Relaxed structures: Fddd TiGe2(001) on Fm-3m Au(111)

1 cell of TiGe2(001) on 3 of Au(111), with [1-10] along [1-21]; the film is strained by +1.6% and +0.4% in the plane and −0.2% along its normal. The learned potential PET-MAD placed the film on the substrate, for up to three pairs of terminations. DFT then relaxed up to 6 Å on each side of the interface, with the rest of the substrate held and the rest of the film rigid, and the same atoms of each slab alone.

The interface (15 Au, 12 Ge and 6 Ti atoms), relaxed in r2SCAN+rVV10:
33
Lattice="0 5.0357 0 -4.361 -2.5178 0 0 0 35.84" pbc="T T F"
Au -4.359 -0.842 6.551
Au -2.906 1.676 6.551
Au -1.452 4.194 6.551
Au -2.907 -0.004 8.979
Au -1.454 2.514 8.979
Au 0 5.032 8.979
Au -2.907 -1.679 11.35
Au -1.454 0.839 11.35
Au 0 3.357 11.35
Au -2.875 1.702 13.73
Au -0.029 1.701 13.692
Au -1.455 4.166 13.71
Au -2.917 -0.05 15.993
Au -0.066 0.009 15.995
Au -1.49 2.5 16.476
Ti -1.496 0.018 18.448
Ge -4.178 0.062 18.374
Ge -3.17 2.478 18.375
Ti -3.673 -1.244 20.607
Ge -2.188 1.299 20.59
Ge -0.799 3.77 20.589
Ge -2.228 -1.233 22.782
Ti -3.674 1.278 22.765
Ge -0.761 1.27 22.782
Ti -1.495 2.536 24.938
Ge -0.063 -0.015 24.964
Ge -2.926 0.053 24.963
Ge -0.082 2.499 27.084
Ge -2.902 2.581 27.085
Ti -1.493 0.023 27.155
Ti -3.672 -1.239 29.159
Ge -2.293 1.437 29.325
Ge -0.687 3.655 29.316

The strained slab of Fddd TiGe2(001) alone (12 Ge and 6 Ti atoms), relaxed in r2SCAN+rVV10:
18
Lattice="0 5.0357 0 -4.361 -2.5178 0 0 0 24" pbc="T T F"
Ge -2.874 2.388 6.47
Ge -0.122 2.738 6.468
Ti -1.501 0.044 6.664
Ti -3.682 -1.215 8.631
Ge -2.257 1.318 8.737
Ge -0.744 3.804 8.736
Ge -2.249 -1.199 10.887
Ti -3.681 1.302 10.92
Ge -0.752 1.285 10.887
Ge -0.07 0.008 13.088
Ge -2.933 0.076 13.088
Ti -1.502 2.56 13.063
Ge -0.089 2.523 15.209
Ge -2.909 2.605 15.209
Ti -1.5 0.047 15.279
Ti -3.679 -1.216 17.284
Ge -2.3 1.46 17.449
Ge -0.694 3.678 17.441
